Relaxed structures from a DFT study of MoSi2 (I4/mmm); C11b structure, in shear on (013) along [100]

They can include metastable forms, forms that only their symmetry keeps from distorting, and reference structures, such as a clean host or a free molecule. Many lattices were held, and may come from another functional.

The crystal (MoSi2), relaxed in r2SCAN with its shear strain held at 1.4% and its other strains free:
{"group": "P-1", "cell": {"a": 3.202, "b": 3.203, "c": 4.498, "alpha": 110.67, "beta": 110.09, "gamma": 90.52}, "sites": [["Mo", "1a", 0, 0, 0], ["Si", "2i", 0.3358, 0.3353, 0.6706]]}

The crystal (MoSi2), relaxed in r2SCAN with its shear strain held at 3.5% and its other strains free:
{"group": "P-1", "cell": {"a": 3.202, "b": 3.205, "c": 4.473, "alpha": 110.6, "beta": 109.06, "gamma": 91.29}, "sites": [["Mo", "1a", 0, 0, 0], ["Si", "2i", 0.3366, 0.3355, 0.6706]]}

The crystal (MoSi2), relaxed in r2SCAN with its shear strain held at 7% and its other strains free:
{"group": "P-1", "cell": {"a": 3.203, "b": 3.215, "c": 4.438, "alpha": 110.6, "beta": 107.32, "gamma": 92.61}, "sites": [["Mo", "1a", 0, 0, 0], ["Si", "2i", 0.3377, 0.3361, 0.6706]]}

The crystal (MoSi2), relaxed in r2SCAN with its shear strain held at 10.5% and its other strains free:
{"group": "P-1", "cell": {"a": 3.202, "b": 3.231, "c": 4.414, "alpha": 110.81, "beta": 105.5, "gamma": 93.88}, "sites": [["Mo", "1a", 0, 0, 0], ["Si", "2i", 0.3382, 0.3371, 0.6705]]}

The crystal (MoSi2), relaxed in r2SCAN with its shear strain held at 14% and its other strains free:
{"group": "P-1", "cell": {"a": 3.2, "b": 3.253, "c": 4.403, "alpha": 111.2, "beta": 103.64, "gamma": 95.15}, "sites": [["Mo", "1a", 0, 0, 0], ["Si", "2i", 0.3372, 0.339, 0.67]]}

The crystal (MoSi2), relaxed in r2SCAN with its shear strain held at 17.5% and its other strains free:
{"group": "P-1", "cell": {"a": 3.199, "b": 3.281, "c": 4.404, "alpha": 111.75, "beta": 101.79, "gamma": 96.46}, "sites": [["Mo", "1a", 0, 0, 0], ["Si", "2i", 0.3337, 0.342, 0.669]]}

The crystal (MoSi2), relaxed in r2SCAN with its shear strain held at 21% and its other strains free:
{"group": "P-1", "cell": {"a": 3.201, "b": 3.32, "c": 4.403, "alpha": 68.16, "beta": 73.72, "gamma": 81.97}, "sites": [["Mo", "1a", 0, 0, 0], ["Si", "2i", 0.3221, 0.3171, 0.3337]]}

The crystal (MoSi2), relaxed in r2SCAN with its shear strain held at 24.5% and its other strains free:
{"group": "P-1", "cell": {"a": 3.233, "b": 3.371, "c": 4.43, "alpha": 68.09, "beta": 72.95, "gamma": 79.5}, "sites": [["Mo", "1a", 0, 0, 0], ["Si", "2i", 0.2936, 0.2938, 0.3388]]}

The crystal (MoSi2), relaxed in r2SCAN with its shear strain held at 22.75% and its other strains free:
{"group": "P-1", "cell": {"a": 3.208, "b": 3.342, "c": 4.408, "alpha": 68.16, "beta": 73.67, "gamma": 80.98}, "sites": [["Mo", "1a", 0, 0, 0], ["Si", "2i", 0.3117, 0.3086, 0.3356]]}

The crystal (MoSi2), relaxed in r2SCAN with its shear strain held at 21.88% and its other strains free:
{"group": "P-1", "cell": {"a": 3.202, "b": 3.33, "c": 4.403, "alpha": 68.17, "beta": 73.78, "gamma": 81.54}, "sites": [["Mo", "1a", 0, 0, 0], ["Si", "2i", 0.3183, 0.3137, 0.3344]]}

The crystal (MoSi2), relaxed in r2SCAN with its shear strain held at 20.04% and its other strains free:
{"group": "P-1", "cell": {"a": 3.199, "b": 3.308, "c": 4.405, "alpha": 68.09, "beta": 73.64, "gamma": 82.43}, "sites": [["Mo", "1a", 0, 0, 0], ["Si", "2i", 0.3262, 0.3202, 0.3326]]}

The crystal (MoSi2), relaxed in PBEsol with its shear strain held at 1.4% and its other strains free:
{"group": "P-1", "cell": {"a": 3.192, "b": 3.192, "c": 4.497, "alpha": 110.61, "beta": 110.02, "gamma": 90.52}, "sites": [["Mo", "1a", 0, 0, 0], ["Si", "2i", 0.3356, 0.3351, 0.6702]]}

The crystal (MoSi2), relaxed in PBEsol with its shear strain held at 3.5% and its other strains free:
{"group": "P-1", "cell": {"a": 3.192, "b": 3.195, "c": 4.471, "alpha": 110.55, "beta": 108.99, "gamma": 91.28}, "sites": [["Mo", "1a", 0, 0, 0], ["Si", "2i", 0.3363, 0.3353, 0.6702]]}

The crystal (MoSi2), relaxed in PBEsol with its shear strain held at 7% and its other strains free:
{"group": "P-1", "cell": {"a": 3.192, "b": 3.205, "c": 4.437, "alpha": 110.57, "beta": 107.24, "gamma": 92.58}, "sites": [["Mo", "1a", 0, 0, 0], ["Si", "2i", 0.3372, 0.3359, 0.6702]]}

The crystal (MoSi2), relaxed in PBEsol with its shear strain held at 10.5% and its other strains free:
{"group": "P-1", "cell": {"a": 3.19, "b": 3.22, "c": 4.416, "alpha": 110.8, "beta": 105.39, "gamma": 93.82}, "sites": [["Mo", "1a", 0, 0, 0], ["Si", "2i", 0.3374, 0.337, 0.6699]]}

The crystal (MoSi2), relaxed in PBEsol with its shear strain held at 14% and its other strains free:
{"group": "P-1", "cell": {"a": 3.187, "b": 3.242, "c": 4.406, "alpha": 111.22, "beta": 103.52, "gamma": 95.07}, "sites": [["Mo", "1a", 0, 0, 0], ["Si", "2i", 0.336, 0.3388, 0.6693]]}

The crystal (MoSi2), relaxed in PBEsol with its shear strain held at 17.5% and its other strains free:
{"group": "P-1", "cell": {"a": 3.185, "b": 3.27, "c": 4.407, "alpha": 68.26, "beta": 73.49, "gamma": 83.64}, "sites": [["Mo", "1a", 0, 0, 0], ["Si", "2i", 0.3324, 0.3265, 0.3318]]}

The crystal (MoSi2), relaxed in PBEsol with its shear strain held at 24.5% and its other strains free:
{"group": "P-1", "cell": {"a": 3.199, "b": 3.352, "c": 4.405, "alpha": 68.54, "beta": 73.86, "gamma": 80.13}, "sites": [["Mo", "1a", 0, 0, 0], ["Si", "2i", 0.3022, 0.3019, 0.3382]]}

The crystal (MoSi2), relaxed in PBEsol with its shear strain held at 22.75% and its other strains free:
{"group": "P-1", "cell": {"a": 3.189, "b": 3.327, "c": 4.396, "alpha": 68.51, "beta": 74.09, "gamma": 81.25}, "sites": [["Mo", "1a", 0, 0, 0], ["Si", "2i", 0.3149, 0.3118, 0.3357]]}

The crystal (MoSi2), relaxed in PBEsol with its shear strain held at 21% and its other strains free:
{"group": "P-1", "cell": {"a": 3.185, "b": 3.306, "c": 4.397, "alpha": 68.41, "beta": 74.0, "gamma": 82.13}, "sites": [["Mo", "1a", 0, 0, 0], ["Si", "2i", 0.3229, 0.3181, 0.3339]]}

The crystal (MoSi2), relaxed in RPBE with its shear strain held at 1.4% and its other strains free:
{"group": "P-1", "cell": {"a": 3.23, "b": 3.23, "c": 4.543, "alpha": 110.64, "beta": 110.06, "gamma": 90.52}, "sites": [["Mo", "1a", 0, 0, 0], ["Si", "2i", 0.3355, 0.3351, 0.6701]]}

The crystal (MoSi2), relaxed in RPBE with its shear strain held at 3.5% and its other strains free:
{"group": "P-1", "cell": {"a": 3.23, "b": 3.233, "c": 4.517, "alpha": 110.58, "beta": 109.03, "gamma": 91.29}, "sites": [["Mo", "1a", 0, 0, 0], ["Si", "2i", 0.3363, 0.3352, 0.6701]]}

The crystal (MoSi2), relaxed in RPBE with its shear strain held at 7% and its other strains free:
{"group": "P-1", "cell": {"a": 3.231, "b": 3.242, "c": 4.482, "alpha": 110.6, "beta": 107.28, "gamma": 92.59}, "sites": [["Mo", "1a", 0, 0, 0], ["Si", "2i", 0.3373, 0.3359, 0.6701]]}

The crystal (MoSi2), relaxed in RPBE with its shear strain held at 10.5% and its other strains free:
{"group": "P-1", "cell": {"a": 3.229, "b": 3.258, "c": 4.461, "alpha": 110.82, "beta": 105.44, "gamma": 93.84}, "sites": [["Mo", "1a", 0, 0, 0], ["Si", "2i", 0.3374, 0.337, 0.6698]]}

The crystal (MoSi2), relaxed in RPBE with its shear strain held at 14% and its other strains free:
{"group": "P-1", "cell": {"a": 3.227, "b": 3.28, "c": 4.452, "alpha": 111.23, "beta": 103.58, "gamma": 95.1}, "sites": [["Mo", "1a", 0, 0, 0], ["Si", "2i", 0.3359, 0.3389, 0.6691]]}

The crystal (MoSi2), relaxed in RPBE with its shear strain held at 17.5% and its other strains free:
{"group": "P-1", "cell": {"a": 3.226, "b": 3.308, "c": 4.455, "alpha": 68.21, "beta": 73.39, "gamma": 83.59}, "sites": [["Mo", "1a", 0, 0, 0], ["Si", "2i", 0.3318, 0.3258, 0.3321]]}

The crystal (MoSi2), relaxed in RPBE with its shear strain held at 21% and its other strains free:
{"group": "P-1", "cell": {"a": 3.229, "b": 3.346, "c": 4.448, "alpha": 68.37, "beta": 73.78, "gamma": 81.99}, "sites": [["Mo", "1a", 0, 0, 0], ["Si", "2i", 0.3199, 0.3156, 0.3349]]}

The crystal (MoSi2), relaxed in RPBE with its shear strain held at 24.5% and its other strains free:
{"group": "P-1", "cell": {"a": 3.252, "b": 3.393, "c": 4.467, "alpha": 68.39, "beta": 73.33, "gamma": 79.75}, "sites": [["Mo", "1a", 0, 0, 0], ["Si", "2i", 0.2951, 0.2955, 0.3396]]}

The crystal (MoSi2), relaxed in RPBE with its shear strain held at 22.75% and its other strains free:
{"group": "P-1", "cell": {"a": 3.236, "b": 3.367, "c": 4.452, "alpha": 68.42, "beta": 73.74, "gamma": 81.01}, "sites": [["Mo", "1a", 0, 0, 0], ["Si", "2i", 0.3098, 0.3073, 0.3368]]}

The crystal (MoSi2), relaxed in RPBE with its shear strain held at 21.88% and its other strains free:
{"group": "P-1", "cell": {"a": 3.231, "b": 3.356, "c": 4.448, "alpha": 68.4, "beta": 73.83, "gamma": 81.55}, "sites": [["Mo", "1a", 0, 0, 0], ["Si", "2i", 0.316, 0.3123, 0.3357]]}

The crystal (MoSi2), relaxed in RPBE with its shear strain held at 19.69% and its other strains free:
{"group": "P-1", "cell": {"a": 3.227, "b": 3.331, "c": 4.45, "alpha": 68.28, "beta": 73.68, "gamma": 82.62}, "sites": [["Mo", "1a", 0, 0, 0], ["Si", "2i", 0.3253, 0.3198, 0.3335]]}
